Relaxed structures: Fm-3m Au(111) on Fddd TiSi2(111)

12 cells of Au(111) on 4 of TiSi2(111), with [10-1] along [01-1]; the film is strained by +2.6% and −0.2% in the plane and −1.7% along its normal. The learned potential PET-MAD placed the film on the substrate, for up to three pairs of terminations. DFT then relaxed up to 6 Å on each side of the interface, with the rest of the substrate held and the rest of the film rigid, and the same atoms of each slab alone.

The interface (Au60Si64Ti32), relaxed in r2SCAN+rVV10:
156
Lattice="-3.557 4.729 0 -11.912 -9.4581 0 0 0 38.4" pbc="T T F"
Si -13.074 -5.489 6.661
Si -8.318 -5.489 6.661
Si -7.118 -0.76 6.661
Si -2.362 -0.76 6.661
Si -11.777 -7.425 7.239
Si -10.578 -2.695 7.239
Si -5.821 -2.695 7.239
Si -4.622 2.034 7.239
Ti -10.65 -5.149 7.584
Ti -9.451 -0.42 7.584
Ti -4.694 -0.42 7.584
Ti -3.495 4.309 7.584
Ti -13.033 -3.191 8.384
Ti -8.276 -3.191 8.384
Ti -7.077 1.538 8.384
Ti -2.32 1.538 8.384
Si -12.987 -5.703 8.995
Si -8.231 -5.703 8.995
Si -7.031 -0.974 8.995
Si -2.275 -0.974 8.995
Si -11.823 -8.519 9.726
Si -10.624 -3.79 9.726
Si -5.867 -3.79 9.726
Si -4.668 0.939 9.726
Si -10.694 -6.29 9.998
Si -9.494 -1.561 9.998
Si -4.738 -1.561 9.998
Si -3.538 3.168 9.998
Si -13.095 -4.315 10.972
Si -8.338 -4.315 10.972
Si -7.139 0.414 10.972
Si -2.382 0.414 10.972
Ti -13.037 -6.876 11.282
Ti -11.838 -2.147 11.282
Ti -7.081 -2.147 11.282
Ti -5.882 2.582 11.282
Ti -10.671 -4.947 12.188
Ti -9.471 -0.218 12.188
Ti -4.715 -0.218 12.188
Ti -3.515 4.511 12.188
Si -10.65 -7.469 12.513
Si -9.451 -2.74 12.513
Si -4.694 -2.74 12.513
Si -3.495 1.989 12.513
Si -13.028 -5.555 13.442
Si -8.272 -5.556 13.442
Si -7.072 -0.826 13.442
Si -2.316 -0.826 13.442
Si -11.891 -3.327 13.722
Si -7.135 -3.327 13.722
Si -5.935 1.402 13.722
Si -1.179 1.402 13.722
Si -10.712 -6.143 14.652
Si -9.513 -1.414 14.652
Si -4.756 -1.414 14.652
Si -3.557 3.315 14.652
Ti -14.249 -3.936 14.976
Ti -9.492 -3.936 14.976
Ti -8.293 0.793 14.976
Ti -3.536 0.793 14.976
Ti -13.079 -6.755 15.905
Ti -11.888 -2.015 15.897
Ti -7.138 -2.009 15.891
Ti -5.926 2.707 15.921
Si -11.838 -4.557 16.206
Si -7.098 -4.559 16.155
Si -5.884 0.172 16.209
Si -1.15 0.159 16.154
Si -4.698 -2.598 17.139
Si -10.627 -7.339 17.165
Si -9.508 -2.574 17.157
Si -3.528 2.112 17.17
Si -14.313 -5.096 17.376
Si -9.547 -5.101 17.423
Si -8.357 -0.351 17.372
Si -3.582 -0.373 17.473
Si -12.955 -8.012 18.205
Si -7.185 -3.221 18.189
Si -11.876 -3.207 18.296
Si -5.904 1.474 18.376
Ti -11.885 -5.76 18.749
Ti -5.95 -1.067 18.728
Ti -4.761 3.727 18.713
Ti -7.184 -5.68 18.764
Ti -14.222 -3.901 19.617
Ti -9.53 -3.851 19.599
Ti -4.855 -3.807 19.566
Si -2.354 3.036 19.592
Si -8.424 -1.561 19.736
Si -3.503 -1.687 19.848
Ti -3.618 0.84 19.78
Si -9.5 -6.374 20.034
Si -11.838 -3.893 20.627
Si -7.155 -3.493 20.573
Si -1.068 1.093 20.569
Si -6.205 0.499 20.7
Au -3.854 3.623 21.463
Au -5.616 -1.838 21.619
Au -8.827 -2.225 22.207
Au -11.248 -7.532 22.266
Au -13.084 -5.166 22.329
Au -10.057 -4.86 22.265
Au -2.991 -1.161 22.273
Au -11.843 -2.383 22.47
Au -7.873 0.484 22.485
Au -4.894 1.178 22.512
Au -7.071 -4.648 22.627
Au -2.181 1.571 22.616
Au -4.786 -0.704 24.638
Au -9.877 -6.547 24.726
Au -14.56 -4.559 24.679
Au -11.65 -4.216 24.709
Au -8.761 -3.824 24.737
Au -7.602 -1.139 24.708
Au -1.907 -0.274 24.743
Au -6.558 1.716 24.737
Au -12.701 -6.889 24.763
Au -5.824 -3.378 24.767
Au -10.475 -1.522 24.827
Au -3.702 2.183 24.822
Au -12.49 -8.647 27.071
Au -14.269 -6.283 27.071
Au -11.394 -5.888 27.071
Au -8.519 -5.494 27.071
Au -13.172 -3.524 27.071
Au -10.298 -3.13 27.071
Au -7.423 -2.736 27.071
Au -4.549 -2.342 27.071
Au -9.202 -0.371 27.071
Au -6.327 0.023 27.071
Au -3.453 0.417 27.071
Au -5.231 2.781 27.071
Au -11.17 -7.582 29.398
Au -12.948 -5.217 29.398
Au -10.074 -4.823 29.398
Au -7.199 -4.429 29.398
Au -11.852 -2.459 29.398
Au -8.978 -2.065 29.398
Au -6.103 -1.671 29.398
Au -3.228 -1.277 29.398
Au -7.881 0.694 29.398
Au -5.007 1.088 29.398
Au -2.132 1.482 29.398
Au -3.911 3.846 29.398
Au -12.724 -6.917 31.777
Au -9.85 -6.523 31.777
Au -14.503 -4.553 31.777
Au -11.628 -4.159 31.777
Au -8.754 -3.765 31.777
Au -5.879 -3.371 31.777
Au -10.532 -1.4 31.777
Au -7.658 -1.006 31.777
Au -4.783 -0.612 31.777
Au -1.908 -0.218 31.777
Au -6.561 1.752 31.777
Au -3.687 2.147 31.777

The strained slab of Fm-3m Au(111) alone (Au60), relaxed in r2SCAN+rVV10:
60
Lattice="-3.557 4.729 0 -11.912 -9.4581 0 0 0 23.04" pbc="T T F"
Au -11.135 -7.698 6.852
Au -12.914 -5.333 6.852
Au -10.039 -4.941 6.852
Au -7.164 -4.548 6.852
Au -11.817 -2.576 6.851
Au -8.942 -2.184 6.852
Au -6.068 -1.79 6.852
Au -3.193 -1.395 6.853
Au -7.846 0.575 6.852
Au -4.971 0.97 6.853
Au -2.098 1.367 6.853
Au -3.876 3.731 6.852
Au -12.703 -7.015 9.204
Au -9.828 -6.622 9.204
Au -14.481 -4.65 9.204
Au -11.606 -4.257 9.204
Au -8.732 -3.864 9.204
Au -5.858 -3.47 9.204
Au -10.51 -1.499 9.204
Au -7.636 -1.105 9.204
Au -4.761 -0.711 9.204
Au -1.887 -0.315 9.204
Au -6.54 1.654 9.204
Au -3.666 2.05 9.204
Au -12.477 -8.692 11.522
Au -14.256 -6.328 11.522
Au -11.381 -5.934 11.522
Au -8.506 -5.539 11.522
Au -13.159 -3.569 11.522
Au -10.285 -3.175 11.522
Au -7.41 -2.781 11.522
Au -4.536 -2.387 11.522
Au -9.189 -0.416 11.522
Au -6.314 -0.022 11.522
Au -3.44 0.372 11.522
Au -5.218 2.736 11.522
Au -11.157 -7.627 13.849
Au -12.935 -5.263 13.849
Au -10.061 -4.868 13.849
Au -7.186 -4.474 13.849
Au -11.839 -2.504 13.849
Au -8.965 -2.11 13.849
Au -6.09 -1.716 13.849
Au -3.215 -1.322 13.849
Au -7.869 0.649 13.849
Au -4.994 1.043 13.849
Au -2.119 1.437 13.849
Au -3.898 3.801 13.849
Au -12.711 -6.962 16.228
Au -9.837 -6.568 16.228
Au -14.49 -4.598 16.228
Au -11.615 -4.204 16.228
Au -8.741 -3.81 16.228
Au -5.866 -3.416 16.228
Au -10.519 -1.445 16.228
Au -7.645 -1.051 16.228
Au -4.77 -0.657 16.228
Au -1.895 -0.263 16.228
Au -6.548 1.708 16.228
Au -3.674 2.102 16.228
